Relaxed structures: amorphous Co75B15Fe10

A learned potential made each cell by melting and quenching, and DFT then relaxed it at 0 K.

A cell of the glass, with its volume free (15 B, 75 Co and 10 Fe atoms), relaxed in r2SCAN:
100
Lattice="10.0652 0 0 0 10.0652 0 0 0 10.0652" pbc="T T T"
Co 2.842 6.327 0.05
Co 5.694 6.562 0.173
Co 2.621 3.958 0.344
B 1.052 0.635 0.384
Co 2.883 1.481 0.405
Fe 8.083 8.235 0.439
Co 6.468 0.563 0.465
Co 9.197 1.235 0.469
Co 5.136 2.558 0.517
Co 9.173 3.82 0.505
Co 6.725 4.438 0.629
Co 2.051 8.915 0.563
Co 0.792 5.273 1.299
Co 4.412 4.92 1.526
Co 8.432 6.008 1.479
Co 4.142 10.049 1.534
Co 1.081 2.59 1.637
Co 9.986 9.251 1.606
Co 7.566 2.455 1.758
Co 4.135 7.491 1.787
Co 6.161 8.656 1.762
B 9.812 7.306 1.993
Fe 7.911 0.131 2.248
Co 1.785 7.249 2.193
Co 3.534 2.712 2.305
B 7.827 4.323 2.449
Co 6.373 6.136 2.549
Fe 1.835 0.353 2.568
Co 5.683 1.455 2.747
Co 9.737 3.754 3.071
Co 2.206 4.639 3.051
Co 5.895 3.891 3.163
Co 8.197 7.898 3.197
Fe 9.696 1.322 3.265
B 4.972 9.606 3.265
Co 0.038 6.019 3.518
Co 3.997 6.031 3.562
Co 3.144 8.614 3.617
Co 0.391 8.636 3.92
Co 3.618 1.07 3.993
Co 7.767 2.616 4.04
Co 5.676 7.803 3.96
Fe 1.622 2.363 4.121
B 8.712 9.792 4.131
Co 8.066 5.067 4.335
Co 6.72 9.994 4.301
Co 4.032 3.468 4.509
B 0.966 4.426 4.647
Fe 1.745 6.915 4.697
B 7.379 6.957 4.86
B 9.25 7.025 4.989
Co 5.718 2.001 5.22
Fe 5.759 5.556 5.232
Co 4.636 9.591 5.279
Co 0.091 0.376 5.48
Co 9.73 3.052 5.603
Co 3.974 7.43 5.593
Co 3.157 5.354 5.672
Co 8.269 8.67 5.674
Co 2.248 9.291 5.835
Co 7.994 1.209 5.896
Co 2.272 3.417 6.129
Co 7.121 3.744 6.156
Co 0.65 5.361 6.448
Co 6.161 7.77 6.393
Co 3.878 1.376 6.566
Co 8.304 6.125 6.561
Co 0.297 7.829 6.613
Co 1.58 1.499 6.796
Co 4.733 4.025 6.821
B 2.229 6.819 6.773
Co 6.176 0.066 6.888
B 9.191 9.599 7.2
B 0.892 9.667 7.324
B 0.722 3.484 7.413
B 7.75 2.371 7.505
Fe 4.088 8.98 7.462
Co 9.56 1.535 7.752
Co 6.324 5.911 7.831
Co 5.759 2.29 7.91
Co 8.915 3.962 7.851
Co 4.141 6.605 7.904
Co 2.606 4.863 8.041
B 9.753 6.46 8.019
Co 8.312 7.961 8.111
B 6.863 4.065 8.373
Co 1.94 7.894 8.406
Co 3.36 2.638 8.47
Co 2.359 0.235 8.576
Fe 7.737 0.263 8.609
Co 6.183 8.417 8.852
Co 4.735 0.586 9.031
Co 0.635 5.012 9.056
Co 0.034 9.468 9.127
Co 4.816 4.512 9.166
Co 8.221 5.761 9.239
Fe 0.92 2.577 9.338
Co 7.539 2.516 9.482
Co 4.071 8.444 9.746
Co 0.164 7.223 10.015

A cell of the glass, with its volume free (15 B, 75 Co and 10 Fe atoms), relaxed in r2SCAN:
100
Lattice="10.0662 0 0 0 10.0662 0 0 0 10.0662" pbc="T T T"
Fe 2.312 2.097 0.13
Co 7.613 4.982 0.073
Co 9.613 8.461 0.099
Co 7.623 2.561 0.241
Co 3.734 6.185 0.214
Co 1.923 4.63 0.299
B 5.996 6.524 0.347
Co 7.804 0.022 0.378
Co 1.416 6.912 0.495
Co 9.851 1.207 0.554
Co 4.723 2.117 0.621
Co 5.338 4.614 0.766
Co 3.462 8.411 0.751
Fe 1.603 9.852 0.886
B 0.165 5.136 1.048
Co 5.438 9.762 1.145
B 3.6 0.452 1.256
Co 7.128 7.897 1.316
B 6.504 1.371 1.438
Co 0.902 3.123 1.846
Co 9.289 6.749 1.814
Co 8.762 4.088 1.876
Co 3.459 3.828 2.04
Co 4.914 6.753 2.138
B 2.905 7.002 2.105
Co 8.447 1.712 2.296
Co 9.244 9.275 2.251
Co 6.387 3.219 2.361
Co 1.246 8.208 2.443
Co 1.491 5.645 2.599
Fe 7.095 5.73 2.639
Co 2.81 1.588 2.714
Co 0.693 0.883 2.847
Co 7.072 9.991 2.828
B 5.144 4.83 2.87
B 5.886 8.323 2.903
Fe 3.88 9.07 3.047
Co 5.144 1.289 3.117
B 7.813 3.835 3.638
Co 7.815 7.895 3.645
Co 9.621 2.765 3.914
Co 1.74 3.674 3.9
Co 9.377 5.421 3.856
Co 3.613 5.213 4.093
Co 2.684 7.311 4.163
Co 9.079 0.217 4.395
Co 7.282 1.932 4.438
Co 0.023 7.677 4.404
Co 3.862 2.959 4.492
Co 5.38 6.953 4.475
Co 6.019 4.282 4.61
Fe 1.655 9.493 4.553
Co 6.033 9.438 4.823
Co 3.704 0.552 4.865
Co 1.395 5.658 5.149
Co 1.51 1.746 5.225
Co 7.456 6.228 5.218
B 0.372 3.767 5.472
Co 8.346 4.066 5.53
Co 3.968 8.492 5.685
Co 5.421 1.804 5.763
Co 8.332 8.474 5.846
Co 9.378 1.926 6.133
B 5.748 5.642 6.182
B 3.275 1.971 6.278
Co 3.783 6.171 6.313
Co 7.469 0.509 6.399
Co 9.472 6.112 6.351
Co 0.158 9.813 6.439
Fe 2.456 3.963 6.486
Fe 1.705 7.685 6.499
Co 4.87 3.924 6.754
Co 6.091 7.569 6.857
Co 2.585 0.004 6.995
Co 7.121 2.768 6.968
B 1.021 5.464 7.228
B 8.019 7.128 7.244
Fe 5.223 9.887 7.222
Co 9.807 3.889 7.418
Co 7.365 5.19 7.509
Co 1.565 2.137 7.806
Co 9.837 7.904 7.907
Co 4.131 1.962 8.037
Co 3.887 7.936 8.026
Fe 7.852 9.208 8.199
Co 2.491 6.025 8.347
Co 8.694 1.55 8.388
B 1.468 4.165 8.465
Co 5.237 5.854 8.493
B 8.136 3.647 8.612
Co 0.557 0.191 8.687
Co 5.98 3.47 8.861
Co 1.865 8.438 8.882
Co 6.188 0.979 9.034
Co 3.67 3.954 9.011
Co 9.938 5.766 9.065
Co 7.756 7.072 9.241
Co 3.668 0.093 9.272
Co 5.696 8.394 9.357
Fe 9.896 3.397 9.785

A cell of the glass, with its volume free (15 B, 75 Co and 10 Fe atoms), relaxed in r2SCAN:
100
Lattice="10.0759 0 0 0 10.0759 0 0 0 10.0759" pbc="T T T"
Co 0.682 0.494 0.255
Co 3.608 5.037 0.268
B 1.713 8.775 0.311
Co 2.627 2.554 0.468
Co 8.516 4.376 0.538
Co 4.921 3.01 0.573
Co 3.137 0.099 0.682
Co 9.518 8.408 0.749
Co 0.241 2.758 0.839
Fe 7.344 9.976 0.865
B 1.977 5.88 1.035
Co 3.263 7.489 1.139
Co 5.235 8.739 1.131
Co 6.128 4.963 1.155
Co 7.322 7.202 1.186
B 1.21 7.437 1.322
Co 10.054 5.913 1.432
Fe 7.35 2.589 1.728
B 5.267 6.796 1.654
Co 5.387 1.019 1.758
Co 1.773 4.15 2.1
Co 9.547 0.482 2.181
B 9.828 4.126 2.197
Co 1.702 1.451 2.327
B 8.33 8.916 2.362
Co 1.428 9.055 2.41
Fe 4.071 5.25 2.529
Fe 3.625 2.633 2.832
Co 3.765 9.758 2.889
Co 8.1 4.645 3.028
Co 8.868 7.105 3.009
Fe 2.101 6.552 3.134
Co 5.743 3.693 3.238
Co 6.445 8.766 3.172
Co 7.588 0.73 3.291
Co 9.68 2.536 3.315
Co 6.45 6.247 3.343
Co 4.381 7.527 3.501
B 2.617 4.463 3.913
Co 0.354 5.082 3.921
Co 5.342 1.447 4.065
Co 0.893 0.35 4.221
Co 7.585 2.688 4.381
Co 8.804 9.045 4.452
Co 3.054 1.025 4.664
Co 1.45 2.947 4.705
Fe 0.527 7.371 4.744
Co 2.497 8.549 4.688
Co 4.594 5.47 4.821
Co 8.518 6.209 5.145
Fe 4.828 9.373 5.074
Co 3.827 3.24 5.339
Co 6.737 4.702 5.272
Co 6.409 7.539 5.324
Co 9.286 1.305 5.461
B 5.933 2.722 5.54
Co 2.251 5.649 5.543
Co 6.843 0.483 5.576
Co 9.316 3.898 5.581
Co 3.965 7.303 6.181
Co 0.522 9.416 6.229
B 9.395 7.76 6.321
Co 1.787 1.347 6.576
Co 4.864 1.346 6.723
B 0.204 2.608 6.746
B 3.801 4.749 6.704
Co 3.209 9.576 6.75
Co 7.686 2.516 6.851
Co 8.155 9.346 6.852
Co 1.738 7.622 6.999
Co 1.65 4.013 7.078
Co 0.102 5.906 7.099
Co 5.546 3.761 7.228
Co 7.871 4.844 7.263
Co 5.604 6.102 7.267
Co 7.752 7.099 7.295
Co 5.683 8.744 7.364
Fe 9.587 0.892 7.848
Fe 3.09 5.969 8.167
Co 7.041 0.741 8.262
Co 9.706 8.306 8.299
Co 3.556 3.473 8.431
Co 9.454 3.644 8.377
Co 1.566 9.638 8.462
Co 3.362 1.117 8.622
B 5.288 2.07 8.639
Co 1.249 2.252 8.708
Co 3.537 8.407 8.868
B 5.191 4.746 9.118
Fe 6.946 3.381 9.158
Co 7.047 5.764 9.205
Co 9.228 6.195 9.25
Co 7.265 8.352 9.181
Co 5.202 0.002 9.377
Co 1.395 7.06 9.373
B 8.802 9.776 9.387
Co 1.306 4.612 9.531
Co 5.107 6.854 9.611
Co 8.582 1.753 9.86
B 6.361 1.606 10.064

A cell of the glass, with its volume free (15 B, 75 Co and 10 Fe atoms), relaxed in r2SCAN:
100
Lattice="10.0729 0 0 0 10.0729 0 0 0 10.0729" pbc="T T T"
Co 1.253 5.565 0.121
B 9.324 5.99 0.126
Co 7.226 5.594 0.168
Co 0.286 7.943 0.157
Co 8.842 3.769 0.272
Co 1.516 1.257 0.37
Co 9.323 1.486 1.076
Co 3.456 6.077 1.107
Co 2.821 3.601 1.154
Co 5.745 9.67 1.22
Co 4.89 2.127 1.288
Co 6.738 3.59 1.264
Fe 2.346 9.209 1.343
Fe 8.347 7.449 1.408
B 2.969 1.574 1.647
Co 5.75 7.272 1.82
Co 0.647 3.258 1.989
B 1.745 5.082 2.026
Co 9.607 5.408 1.978
Co 9.999 9.377 2.009
Co 7.239 1.474 2.135
Fe 4.923 4.555 2.329
Co 1.332 7.13 2.285
Co 8.517 3.444 2.731
Co 7.332 5.591 2.708
Co 1.33 1.126 2.83
Co 3.691 7.921 2.831
Fe 7.752 9.361 2.791
Co 3.789 0.437 3.074
B 5.852 0.444 3.052
B 7.208 7.47 3.403
Co 9.223 1.312 3.535
Fe 2.843 2.901 3.455
Co 5.552 2.363 3.629
Fe 3.136 5.698 3.608
Co 9.403 7.251 3.712
B 6.568 4.129 3.809
Co 1.677 9.06 3.77
Co 0.904 5.145 3.863
Co 5.388 6.322 4.025
Co 5.607 8.761 3.977
Co 0.203 3.082 4.618
Fe 8.669 4.977 4.612
B 5.138 0.612 4.654
Co 9.7 9.458 4.723
Co 7.201 0.607 4.762
Co 7.77 2.811 4.82
Co 4.583 4.056 4.753
B 7.241 6.487 4.852
Fe 1.732 7.143 5.153
Fe 3.534 9.224 5.198
Co 1.62 1.265 5.312
Co 7.661 8.443 5.29
Co 3.832 1.877 5.509
Co 2.373 4.066 5.572
Co 6.357 4.791 5.93
Co 4.007 5.974 6.009
Co 9.311 1.191 6.17
Co 5.986 2.338 6.233
Co 0.359 5.404 6.174
Co 5.711 7.414 6.204
Co 9.629 7.709 6.359
Co 1.404 9.288 6.496
Co 5.459 9.854 6.458
Co 8.047 6.141 6.722
Co 8.377 3.615 6.824
B 2.355 6.2 6.905
B 2.559 2.56 7.038
Co 0.505 3.045 6.968
Co 3.408 8.157 7.32
Fe 4.428 4.01 7.395
Co 3.402 0.558 7.503
Co 7.378 0.888 7.492
Co 7.267 8.554 7.598
Co 1.904 4.586 7.902
Co 1.177 1.122 7.987
Co 9.552 9.448 7.976
Co 1.101 7.078 8.102
Co 6.121 5.898 8.172
B 5.198 7.726 8.267
Co 9.523 4.988 8.392
Co 5.231 1.963 8.455
Co 6.991 3.609 8.603
Co 3.617 6.192 8.644
Co 9.095 1.805 8.747
Co 8.666 7.223 8.778
Co 5.643 9.781 8.848
Co 3.081 2.572 8.985
Co 1.969 9.211 9.002
Co 0.815 3.218 9.485
B 2.957 4.527 9.517
Co 6.604 7.856 9.807
B 0.164 9.989 9.834
Co 6.973 1.582 9.931
Co 4.915 4.281 9.876
B 2.269 7.375 9.968
Co 4.143 8.199 10.02
Co 8.177 9.605 10.047
Co 3.812 0.528 10.063
B 5.196 6.341 10.061
